Relaxed structures from a DFT study of F on Se's site at the intrinsic stacking fault on (111) in ZnSe (F-43m)

They can include metastable forms and reference structures, such as a clean host or a free molecule. Learned potentials proposed many of the starting structures, and made any amorphous part.

A guest at one site (FSe95Zn96, charge +1), relaxed in r2SCAN:
192
Lattice="12.0207 -6.9402 0 0 13.8803 0 0 0 26.1967" pbc="T T T"
Zn 0.127 -0.072 0.09
F 0.452 -0.26 2.072
Se 6.004 -3.466 2.432
Se 9.982 -3.461 2.426
Se 3.994 0.018 2.412
Se 7.99 -0.005 2.428
Se 12.012 -0.004 2.435
Se 10.024 3.432 2.417
Se 2.041 3.485 2.417
Se 6.011 3.481 2.435
Se 4 6.964 2.428
Se 7.989 6.968 2.426
Se 1.982 10.414 2.412
Zn 1.951 -1.125 3.096
Zn 7.983 -4.608 3.304
Zn 5.983 -1.156 3.259
Zn 9.991 -1.124 3.266
Zn 4.033 2.305 3.279
Zn 7.991 2.291 3.261
Zn 2.012 5.816 3.261
Zn 5.97 5.791 3.266
Zn 0.021 9.237 3.279
Zn 3.994 9.279 3.259
Zn 0.006 2.79 3.422
Zn 9.608 5.541 3.422
Se 1.938 -1.118 5.58
Se 7.976 -4.604 5.731
Se 12.005 -4.628 5.747
Se 9.999 -1.15 5.713
Se 5.982 -1.14 5.704
Se 4.003 2.327 5.716
Se 8.005 2.325 5.711
Se 12.008 2.311 5.716
Se 1.99 5.787 5.711
Se 5.996 5.797 5.713
Se 10.012 5.799 5.747
Se 3.979 9.271 5.704
Zn 3.947 -2.278 6.48
Zn 7.983 -2.282 6.548
Zn 2.023 1.143 6.526
Zn 6.004 1.166 6.544
Zn 10.001 1.163 6.546
Zn 3.994 4.639 6.546
Zn 1.993 8.1 6.544
Zn 5.969 8.109 6.548
Zn 0.022 11.558 6.526
Zn 9.958 -5.748 6.55
Zn 12.005 -2.281 6.567
Zn 7.979 4.626 6.567
Se 3.977 -2.295 8.939
Se 10.006 -5.776 8.986
Se 7.996 -2.301 8.988
Se 12.008 -2.307 8.998
Se 1.993 1.159 8.967
Se 6.001 1.164 8.986
Se 10.007 1.163 8.987
Se 3.997 4.634 8.987
Se 8.002 4.636 8.998
Se 12.014 4.636 8.967
Se 1.993 8.103 8.986
Se 5.992 8.107 8.988
Zn 12.015 -6.936 9.81
Zn 5.979 -3.451 9.796
Zn 9.998 -3.461 9.819
Zn 3.996 0.003 9.808
Zn 8.003 0.01 9.822
Zn 12.012 0.012 9.822
Zn 1.997 3.471 9.811
Zn 5.997 3.474 9.822
Zn 10.014 3.477 9.811
Zn 3.993 6.946 9.822
Zn 7.997 6.954 9.819
Zn 1.997 10.42 9.808
Se 12.016 -6.937 12.26
Se 6 -3.463 12.253
Se 10.01 -3.467 12.268
Se 4.002 0.001 12.26
Se 8.01 0.005 12.271
Se 12.016 0.003 12.271
Se 1.998 3.47 12.263
Se 6.006 3.474 12.271
Se 10.015 3.476 12.263
Se 4.002 6.943 12.271
Se 8.008 6.946 12.268
Se 2 10.416 12.26
Zn 10.014 -5.781 13.095
Zn 4.003 -2.31 13.096
Zn 8.004 -2.312 13.092
Zn 12.017 -2.312 13.096
Zn 2 1.157 13.093
Zn 6.004 1.158 13.094
Zn 10.014 1.163 13.096
Zn 4.001 4.628 13.096
Zn 8.011 4.631 13.096
Zn 12.019 4.631 13.093
Zn 2 8.103 13.094
Zn 6.005 8.106 13.092
Se 8.017 -2.316 15.549
Se 2.007 1.154 15.549
Se 6.011 1.155 15.549
Se 2.006 8.098 15.549
Se 6.015 8.097 15.549
Se 0.005 11.567 15.549
Se 10.022 -5.785 15.551
Se 4.014 -2.317 15.552
Se 10.02 1.159 15.551
Se 0.002 4.626 15.552
Se 4.007 4.625 15.551
Se 8.016 4.627 15.552
Zn 6.018 -3.474 16.376
Zn 10.02 -3.472 16.37
Zn 0.004 -0.001 16.37
Zn 4.01 -0.003 16.369
Zn 8.017 -0.002 16.363
Zn 2.005 3.466 16.369
Zn 6.012 3.468 16.366
Zn 10.022 3.472 16.369
Zn 0.003 6.941 16.367
Zn 4.011 6.94 16.363
Zn 8.018 6.94 16.37
Zn 2.008 10.41 16.369
Se 6.033 -3.482 18.833
Se 10.028 -3.476 18.827
Se 0.011 -0.005 18.826
Se 4.018 -0.008 18.824
Se 8.024 -0.005 18.818
Se 2.01 3.461 18.825
Se 6.017 3.464 18.822
Se 10.029 3.471 18.825
Se 0.01 6.939 18.822
Se 4.017 6.935 18.818
Se 8.025 6.935 18.827
Se 2.017 10.406 18.824
Zn 2.015 -1.162 19.637
Zn 6.024 -1.165 19.632
Zn 10.028 -1.16 19.629
Zn 0.008 2.305 19.643
Zn 4.014 2.305 19.636
Zn 8.025 2.309 19.625
Zn 2.013 5.777 19.625
Zn 6.019 5.777 19.629
Zn 10.029 5.782 19.643
Zn 4.022 9.248 19.632
Zn 0.012 9.253 19.636
Zn 8.037 -4.639 19.658
Se 8.06 -4.653 22.127
Se 2.021 -1.166 22.099
Se 6.031 -1.17 22.091
Se 10.031 -1.163 22.089
Se 0.015 2.302 22.108
Se 4.017 2.3 22.098
Se 8.031 2.306 22.084
Se 2.019 5.774 22.084
Se 6.023 5.776 22.089
Se 10.035 5.777 22.108
Se 4.03 9.244 22.091
Se 0.018 9.253 22.098
Zn 4.028 -2.324 22.899
Zn 8.034 -2.328 22.9
Zn 2.015 1.143 22.912
Zn 6.03 1.147 22.888
Zn 10.034 1.15 22.893
Zn 0.015 4.623 22.89
Zn 4.022 4.616 22.893
Zn 8.025 4.617 22.89
Zn 2.023 8.087 22.888
Zn 6.033 8.088 22.9
Zn 0.019 11.566 22.912
Zn 10.065 -5.81 22.971
Se 6.044 1.15 25.349
Se 2.027 8.072 25.349
Se 4.025 -2.323 25.36
Se 8.039 -2.333 25.364
Se 2.034 1.148 25.385
Se 10.035 1.148 25.358
Se 0.012 4.628 25.355
Se 4.024 4.617 25.358
Se 8.019 4.617 25.355
Se 6.041 8.086 25.364
Se 0.024 11.546 25.385
Se 10.118 -5.841 25.467
Zn 10.047 -3.49 26.146
Zn 2.01 3.473 26.137
Zn 10.019 3.464 26.137
Zn 8.046 6.926 26.146
Zn 6.027 -3.479 26.168
Zn 4.052 -0.003 26.154
Zn 8.037 -0.015 26.165
Zn 6.019 3.455 26.171
Zn 0.018 6.942 26.171
Zn 4.032 6.929 26.165
Zn 2.03 10.374 26.154

A guest at one site (FSe95Zn96, charge +1), relaxed in r2SCAN:
192
Lattice="12.0207 -6.9402 0 0 13.8803 0 0 0 26.1967" pbc="T T T"
Zn 4.019 -0.035 0.011
Zn 8.001 6.905 0.011
Se 6.012 -3.471 2.443
Se 9.983 -3.461 2.421
Se 7.964 0.007 2.445
Se 2.038 3.479 2.421
Se 6.009 3.469 2.443
Se 10.041 3.458 2.437
Se 0 6.912 2.444
Se 4.057 6.947 2.445
Se 1.98 10.398 2.437
Se 3.872 -0.023 2.458
Se 8.149 6.917 2.457
F 0 13.342 2.804
Zn 5.938 -1.153 3.264
Zn 9.975 -1.124 3.266
Zn 4.028 2.284 3.283
Zn 8.016 2.325 3.269
Zn 10.18 5.74 3.292
Zn 2.046 5.816 3.266
Zn 6.083 5.788 3.264
Zn 0 9.215 3.27
Zn 7.993 9.224 3.283
Zn 4.005 9.265 3.269
Zn 1.841 12.68 3.291
Zn 0 2.796 3.44
Se 8.004 -4.617 5.72
Se 10.013 -1.154 5.713
Se 5.995 -1.147 5.71
Se 4.017 2.323 5.72
Se 8.02 2.319 5.714
Se 2.008 5.786 5.713
Se 6.026 5.793 5.71
Se 10.047 5.792 5.721
Se 0 9.254 5.718
Se 4.001 9.259 5.714
Se 1.974 12.732 5.721
Se 0 2.308 5.758
Zn 3.996 -2.308 6.531
Zn 8.001 -2.299 6.538
Zn 6.02 1.162 6.545
Zn 10.019 1.161 6.545
Zn 4.02 4.642 6.538
Zn 8.025 4.632 6.531
Zn 2.002 8.102 6.545
Zn 6 8.102 6.545
Zn 2.04 1.154 6.553
Zn 0 4.657 6.566
Zn 9.981 8.094 6.553
Zn 0 11.556 6.577
Se 10.018 -5.779 8.991
Se 4.001 -2.307 8.979
Se 8.009 -2.308 8.983
Se 2.003 1.162 8.991
Se 6.012 1.161 8.988
Se 10.016 1.158 8.989
Se 0 4.634 8.999
Se 4.012 4.632 8.983
Se 8.02 4.633 8.979
Se 2.005 8.099 8.989
Se 6.009 8.101 8.988
Se 0 11.564 9.01
Zn 6.005 -3.464 9.81
Zn 10.01 -3.463 9.815
Zn 0 0.001 9.819
Zn 4.01 0.003 9.815
Zn 8.013 0.003 9.817
Zn 2.011 3.477 9.815
Zn 6.016 3.476 9.81
Zn 10.012 3.469 9.822
Zn 4.008 6.943 9.817
Zn 8.011 6.943 9.815
Zn 0 6.951 9.822
Zn 2.009 10.409 9.822
Se 6.009 -3.467 12.265
Se 10.016 -3.468 12.268
Se 0 0.002 12.271
Se 4.007 0.002 12.268
Se 8.014 0.001 12.269
Se 2.005 3.472 12.268
Se 6.012 3.473 12.265
Se 10.015 3.471 12.274
Se 0 6.943 12.273
Se 4.007 6.942 12.269
Se 8.014 6.942 12.268
Se 2.005 10.411 12.274
Zn 10.016 -5.781 13.093
Zn 4.008 -2.311 13.095
Zn 8.012 -2.312 13.093
Zn 2.004 1.159 13.093
Zn 6.01 1.16 13.091
Zn 10.016 1.158 13.097
Zn 0 4.628 13.092
Zn 4.009 4.628 13.093
Zn 8.012 4.629 13.095
Zn 2.005 8.098 13.097
Zn 6.01 8.1 13.091
Zn 0 11.568 13.095
Se 6.009 1.157 15.549
Se 0 4.625 15.549
Se 4.007 4.626 15.55
Se 6.011 8.097 15.549
Se 10.017 -5.784 15.551
Se 4.007 -2.313 15.552
Se 8.013 -2.314 15.55
Se 2.003 1.156 15.551
Se 10.017 1.156 15.553
Se 8.014 4.627 15.552
Se 2.004 8.097 15.553
Se 0 11.565 15.553
Zn 6.01 -3.471 16.365
Zn 10.017 -3.471 16.363
Zn 0 -0.001 16.364
Zn 4.007 0 16.365
Zn 8.012 0 16.363
Zn 2.004 3.47 16.363
Zn 6.01 3.47 16.365
Zn 10.016 3.47 16.367
Zn 0 6.939 16.363
Zn 4.009 6.94 16.363
Zn 8.014 6.94 16.365
Zn 2.004 10.41 16.367
Se 10.017 -3.473 18.82
Se 4.006 -0.003 18.822
Se 8.012 -0.002 18.82
Se 2.004 3.468 18.82
Se 6.012 3.469 18.821
Se 10.016 3.467 18.825
Se 0 6.935 18.819
Se 4.009 6.939 18.82
Se 8.014 6.937 18.822
Se 2.005 10.407 18.825
Se 6.009 10.409 18.821
Se 0 13.877 18.822
Zn 6.011 -1.159 19.63
Zn 10.015 -1.158 19.625
Zn 0 2.31 19.624
Zn 4.008 2.312 19.624
Zn 8.012 2.309 19.634
Zn 2.006 5.782 19.625
Zn 6.01 5.781 19.63
Zn 10.017 5.78 19.629
Zn 0 9.248 19.624
Zn 4.009 9.249 19.634
Zn 8.012 9.252 19.624
Zn 2.004 12.72 19.629
Se 6.01 -1.16 22.092
Se 10.013 -1.159 22.086
Se 0 2.309 22.091
Se 4.015 2.315 22.088
Se 8.01 2.306 22.096
Se 2.007 5.781 22.086
Se 6.011 5.78 22.092
Se 10.017 5.778 22.096
Se 0 9.235 22.088
Se 4.011 9.246 22.096
Se 8.005 9.255 22.088
Se 2.003 12.718 22.096
Zn 8.013 -2.313 22.902
Zn 6.008 1.147 22.91
Zn 2.019 1.161 22.871
Zn 10.012 1.15 22.903
Zn 0 4.63 22.877
Zn 4.007 4.627 22.901
Zn 8.009 4.619 22.898
Zn 2.009 8.09 22.903
Zn 6.012 8.088 22.91
Zn 10.002 8.101 22.871
Zn 0 11.541 22.874
Zn 4.012 11.559 22.898
Se 0 4.648 25.343
Se 8.013 -2.317 25.364
Se 5.996 1.144 25.374
Se 10.011 1.149 25.366
Se 2.032 1.171 25.363
Se 4.007 4.623 25.364
Se 8.002 4.615 25.361
Se 2.01 8.089 25.366
Se 6.025 8.084 25.374
Se 9.989 8.111 25.363
Se 0 11.514 25.362
Se 4.018 11.555 25.361
Zn 0 13.863 25.686
Zn 10.036 -3.435 26.153
Zn 8.006 -0.003 26.187
Zn 1.984 3.505 26.153
Zn 6.002 3.455 26.187
Zn 9.98 3.451 26.188
Zn 4.015 6.937 26.187
Zn 0 6.956 26.188
Zn 2.041 10.391 26.188
Zn 6.019 10.395 26.187

A guest at one site (FSe95Zn96, charge +1), relaxed in r2SCAN:
192
Lattice="12.0207 -6.9402 0 0 13.8803 0 0 0 26.1967" pbc="T T T"
Zn 10.003 -3.461 -0.002
Zn 6.025 3.479 -0.002
Zn 2.003 10.394 -0.002
Zn 0.105 0.061 0.056
Zn 3.906 0.059 0.057
Zn 2.004 3.35 0.056
Se 10.012 -3.467 2.444
Se 8.004 0.009 2.436
Se 12.018 -0.012 2.436
Se 6.016 3.474 2.444
Se 10.03 3.475 2.436
Se 4.01 6.928 2.436
Se 8.024 6.949 2.436
Se 2.004 10.405 2.444
Se 5.998 10.415 2.436
Se 0.03 0.018 2.468
Se 3.977 0.018 2.469
Se 2.004 3.436 2.468
Zn 8.006 -4.619 3.266
Zn 12.001 -4.615 3.305
Zn 6.009 -1.155 3.257
Zn 10.008 -1.153 3.266
Zn 4.027 2.326 3.305
Zn 8.022 2.321 3.266
Zn 2.004 5.782 3.257
Zn 6.021 5.788 3.266
Zn 10.02 5.785 3.257
Zn 0.002 9.244 3.266
Zn 4.005 9.244 3.266
Zn 2.004 12.701 3.305
Se 8.01 -4.624 5.711
Se 12.017 -4.624 5.737
Se 6.005 -1.153 5.705
Se 10.013 -1.154 5.711
Se 4.011 2.316 5.737
Se 8.018 2.316 5.711
Se 2.004 5.778 5.704
Se 6.015 5.786 5.711
Se 10.023 5.787 5.704
Se 0 9.25 5.711
Se 4.007 9.25 5.711
Se 2.004 12.72 5.737
Zn 8.01 -2.31 6.532
Zn 12.018 -2.304 6.54
Zn 2.004 1.157 6.547
Zn 6.02 1.156 6.54
Zn 10.018 1.157 6.536
Zn 4.011 4.636 6.54
Zn 8.019 4.63 6.532
Zn 12.015 4.62 6.54
Zn 2.004 8.092 6.532
Zn 6.011 8.097 6.536
Zn 10.008 8.096 6.54
Zn 4.013 11.56 6.54
Se 4.009 -2.314 8.987
Se 8.013 -2.312 8.981
Se 2.004 1.157 8.993
Se 6.013 1.156 8.987
Se 10.017 1.157 8.984
Se 0 4.63 8.987
Se 4.008 4.63 8.987
Se 8.015 4.628 8.981
Se 12.019 4.626 8.987
Se 2.004 8.096 8.981
Se 6.011 8.097 8.984
Se 10.015 8.097 8.987
Zn 6.013 -3.471 9.809
Zn 10.016 -3.468 9.806
Zn 4.009 -0.001 9.809
Zn 8.016 -0.001 9.809
Zn 2.004 3.473 9.809
Zn 6.012 3.472 9.806
Zn 10.015 3.47 9.809
Zn 0 6.943 9.809
Zn 4.007 6.943 9.809
Zn 8.012 6.94 9.809
Zn 12.019 6.94 9.809
Zn 2.004 10.409 9.806
Se 6.011 -3.47 12.266
Se 10.017 -3.469 12.265
Se -0.001 0 12.267
Se 4.008 0 12.267
Se 8.015 0 12.266
Se 2.004 3.472 12.267
Se 6.011 3.471 12.265
Se 10.017 3.47 12.266
Se 0 6.942 12.266
Se 4.007 6.942 12.266
Se 8.013 6.94 12.266
Se 2.004 10.41 12.265
Zn 10.016 -5.783 13.085
Zn 4.007 -2.314 13.085
Zn 8.013 -2.313 13.085
Zn 2.003 1.157 13.083
Zn 6.012 1.158 13.085
Zn 10.017 1.157 13.086
Zn -0.001 4.628 13.085
Zn 4.008 4.628 13.085
Zn 8.014 4.628 13.085
Zn 2.003 8.097 13.086
Zn 6.01 8.097 13.086
Zn 0 11.566 13.085
Se 10.015 -5.782 15.549
Se 4.007 -2.315 15.549
Se 8.01 -2.311 15.548
Se 12.019 -2.311 15.549
Se 2.003 1.157 15.546
Se 6.012 1.158 15.549
Se 10.017 1.157 15.549
Se 4.008 4.629 15.549
Se 8.017 4.629 15.548
Se 2.003 8.093 15.548
Se 6.01 8.097 15.549
Se 0 11.565 15.549
Zn 6.011 -3.472 16.361
Zn 10.013 -3.467 16.351
Zn -0.001 0 16.35
Zn 4.008 0 16.35
Zn 8.016 0.001 16.361
Zn 12.019 0.002 16.361
Zn 2.004 3.472 16.35
Zn 6.014 3.473 16.351
Zn 10.017 3.469 16.361
Zn 4.009 6.942 16.361
Zn 8.012 6.941 16.361
Zn 2.004 10.406 16.351
Se 10.003 -3.461 18.815
Se 4.009 -0.001 18.816
Se 8.017 0 18.823
Se 12.019 0.004 18.823
Se 2.003 3.473 18.816
Se 6.025 3.479 18.815
Se 10.015 3.468 18.823
Se 4.009 6.944 18.823
Se 8.01 6.941 18.823
Se 12.019 6.94 18.816
Se 2.003 10.394 18.815
Se 6.012 10.408 18.823
Zn 12.002 -4.615 19.585
Zn 6.016 -1.159 19.621
Zn 10.021 -1.152 19.64
Zn 4.026 2.325 19.585
Zn 8.016 2.309 19.64
Zn 12.015 2.315 19.64
Zn 2.004 5.79 19.621
Zn 6.007 5.788 19.64
Zn 10.012 5.781 19.621
Zn 8.012 9.249 19.64
Zn 4.012 9.255 19.64
Zn 2.004 12.702 19.585
Se 11.985 -4.606 22.075
Se 6.025 -1.164 22.085
Se 10.026 -1.157 22.104
Se 4.042 2.334 22.075
Se 8.009 2.307 22.104
Se 12.017 2.322 22.104
Se 2.004 5.8 22.085
Se 6.002 5.783 22.104
Se 10.003 5.776 22.085
Se 8.019 9.247 22.104
Se 4.01 9.262 22.104
Se 2.004 12.684 22.075
Zn 2.003 1.157 22.353
Zn 4.041 -2.311 22.917
Zn 8.027 -2.32 22.917
Zn 6.026 1.127 22.917
Zn 10.017 1.157 22.925
Zn 8.001 4.62 22.917
Zn 11.987 4.629 22.918
Zn 0.018 4.656 22.918
Zn 3.989 4.655 22.918
Zn 2.004 8.112 22.917
Zn 6.01 8.097 22.925
Zn 10.002 8.067 22.918
Se 10.111 -5.776 25.37
Se 8.001 -2.306 25.369
Se 3.954 -2.236 25.37
Se 5.918 1.164 25.37
Se 10.018 1.157 25.379
Se 0.041 4.543 25.37
Se 3.967 4.543 25.37
Se 8.027 4.635 25.369
Se 2.004 8.083 25.369
Se 6.01 8.097 25.379
Se 0.053 11.645 25.37
F 2.004 1.158 25.894
Zn 5.978 -3.443 26.187
Zn 7.975 0.015 26.187
Zn 10.05 3.498 26.187
Zn 0.007 6.898 26.187
Zn 4 6.899 26.187
Zn 8.054 6.956 26.187

A guest at one site (FSe95Zn96, charge +1), relaxed in r2SCAN:
192
Lattice="12.0207 -6.9402 0 0 13.8803 0 0 0 26.1967" pbc="T T T"
Zn 10.031 -3.438 0.005
Zn 3.962 0.163 0.014
Zn 2.122 3.35 0.014
Zn 2.038 10.407 0.005
Zn 11.602 6.699 0.162
Se 5.993 -3.462 2.432
Se 10.003 -3.467 2.442
Se 3.984 0.021 2.443
Se 8.005 0.003 2.436
Se 12.019 -0.018 2.432
Se 2.01 3.44 2.443
Se 6.009 3.47 2.44
Se 10.017 3.465 2.435
Se 4.004 6.932 2.436
Se 8.009 6.943 2.435
Se 1.999 10.397 2.442
Se 0.004 0.003 2.48
Zn 12.004 -4.594 3.275
Zn 10.007 -1.151 3.267
Zn 5.999 -1.15 3.254
Zn 4.015 2.319 3.3
Zn 8.008 2.313 3.267
Zn 12.013 2.295 3.26
Zn 2.003 5.771 3.254
Zn 6.006 5.779 3.267
Zn 9.991 5.768 3.288
Zn 4.007 9.242 3.267
Zn 7.994 9.257 3.26
Zn 2.023 12.694 3.275
Se 12.016 -4.63 5.713
Se 6.001 -1.155 5.701
Se 10.012 -1.158 5.71
Se 4.009 2.315 5.733
Se 8.012 2.311 5.712
Se 12.018 2.306 5.705
Se 2 5.775 5.701
Se 6.007 5.784 5.712
Se 10.01 5.78 5.721
Se 4.003 9.25 5.71
Se 8.006 9.255 5.705
Se 1.998 12.722 5.713
Zn 8.005 -2.311 6.527
Zn 12.016 -2.313 6.532
Zn 2.001 1.156 6.536
Zn 6.013 1.152 6.539
Zn 10.014 1.154 6.534
Zn 4.004 4.632 6.539
Zn 8.003 4.621 6.539
Zn 12.017 4.617 6.532
Zn 2 8.089 6.527
Zn 6.006 8.096 6.534
Zn 10.007 8.099 6.532
Zn 4.005 11.564 6.532
Se 8.01 -2.313 8.976
Se 12.018 -2.315 8.979
Se 2 1.155 8.983
Se 6.01 1.155 8.985
Se 10.016 1.155 8.981
Se 4.004 4.628 8.985
Se 8.01 4.625 8.985
Se 12.018 4.624 8.979
Se 2.001 8.094 8.976
Se 6.008 8.097 8.981
Se 10.013 8.096 8.979
Se 4.004 11.566 8.979
Zn 6.008 -3.47 9.802
Zn 10.013 -3.47 9.801
Zn 4.005 -0.002 9.804
Zn 8.013 -0.002 9.805
Zn 12.019 -0.001 9.802
Zn 2.001 3.47 9.804
Zn 6.007 3.469 9.806
Zn 10.015 3.468 9.803
Zn 4.004 6.941 9.805
Zn 8.01 6.94 9.803
Zn 12.017 6.938 9.802
Zn 2.001 10.407 9.801
Se 6.009 -3.469 12.26
Se 10.016 -3.469 12.259
Se -0.001 0 12.26
Se 4.006 0 12.262
Se 8.013 0 12.262
Se 2.003 3.47 12.262
Se 6.009 3.47 12.264
Se 10.017 3.469 12.261
Se 0 6.94 12.26
Se 4.006 6.94 12.262
Se 8.013 6.941 12.261
Se 2.003 10.41 12.259
Zn 10.017 -5.783 13.079
Zn 4.006 -2.314 13.08
Zn 8.013 -2.313 13.08
Zn 2.003 1.157 13.08
Zn 6.01 1.156 13.083
Zn 10.017 1.156 13.079
Zn -0.001 4.627 13.08
Zn 4.006 4.628 13.083
Zn 8.013 4.627 13.078
Zn 2.003 8.097 13.08
Zn 6.009 8.098 13.079
Zn 0 11.567 13.079
Se 10.018 -5.782 15.541
Se 4.008 -2.312 15.543
Se 8.013 -2.312 15.543
Se 2.006 1.158 15.543
Se 6.013 1.157 15.546
Se 10.018 1.156 15.541
Se 0.001 4.628 15.543
Se 4.008 4.63 15.546
Se 8.017 4.629 15.54
Se 2.004 8.096 15.542
Se 6.01 8.099 15.541
Se 0.001 11.568 15.541
Zn 10.017 -3.468 16.347
Zn 0.002 0.001 16.347
Zn 6.014 3.473 16.347
Zn 10.019 3.469 16.348
Zn 8.013 6.943 16.348
Zn 2.005 10.41 16.347
Zn 6.011 -3.47 16.353
Zn 4.009 0.001 16.352
Zn 8.017 0 16.357
Zn 2.005 3.472 16.352
Zn 0 6.941 16.353
Zn 4.008 6.944 16.357
Se 6.012 -3.468 18.814
Se 10.011 -3.463 18.81
Se 0.003 0.002 18.813
Se 4.011 0.003 18.818
Se 8.021 0 18.818
Se 2.007 3.473 18.818
Se 6.025 3.479 18.81
Se 10.02 3.468 18.808
Se 0.002 6.941 18.814
Se 4.01 6.947 18.818
Se 8.013 6.945 18.808
Se 2.005 10.402 18.81
Zn 8.012 -4.627 19.623
Zn 12.009 -4.616 19.593
Zn 6.018 -1.157 19.62
Zn 10.025 -1.154 19.632
Zn 4.029 2.326 19.595
Zn 8.021 2.312 19.625
Zn 2.007 5.791 19.62
Zn 6.012 5.792 19.625
Zn 10.013 5.782 19.599
Zn -0.001 9.253 19.623
Zn 4.013 9.26 19.632
Zn 2.006 12.708 19.593
Se 8.015 -4.625 22.086
Se 11.993 -4.609 22.085
Se 6.025 -1.161 22.083
Se 10.034 -1.163 22.096
Se 4.052 2.34 22.084
Se 8.023 2.311 22.088
Se 2.007 5.799 22.083
Se 6.013 5.793 22.088
Se 9.998 5.773 22.065
Se 0.002 9.255 22.086
Se 4.009 9.272 22.096
Se 2.004 12.691 22.085
Zn 2.017 1.165 22.408
Zn 4.042 -2.307 22.93
Zn 8.03 -2.314 22.909
Zn 6.044 1.134 22.91
Zn 10.023 1.152 22.909
Zn 7.999 4.618 22.91
Zn 11.98 4.626 22.875
Zn 0.023 4.655 22.93
Zn 4.004 4.668 22.91
Zn 2.011 8.111 22.909
Zn 6.008 8.105 22.909
Zn 9.995 8.063 22.875
Se 9.991 -5.758 25.34
Se 0.009 11.532 25.34
Se 8.015 -2.315 25.362
Se 3.958 -2.185 25.376
Se 10.035 1.11 25.363
Se 6.008 1.183 25.356
Se 0.086 4.521 25.376
Se 4.028 4.612 25.356
Se 8.038 4.641 25.363
Se 2.002 8.099 25.362
Se 5.978 8.136 25.363
F 2.469 1.426 25.723
Zn 5.97 -3.41 26.183
Zn 8.002 -0.004 26.188
Zn 10.009 3.417 26.185
Zn 6.043 3.489 26.189
Zn 0.031 6.875 26.183
Zn 3.997 6.933 26.188
Zn 7.963 6.961 26.185
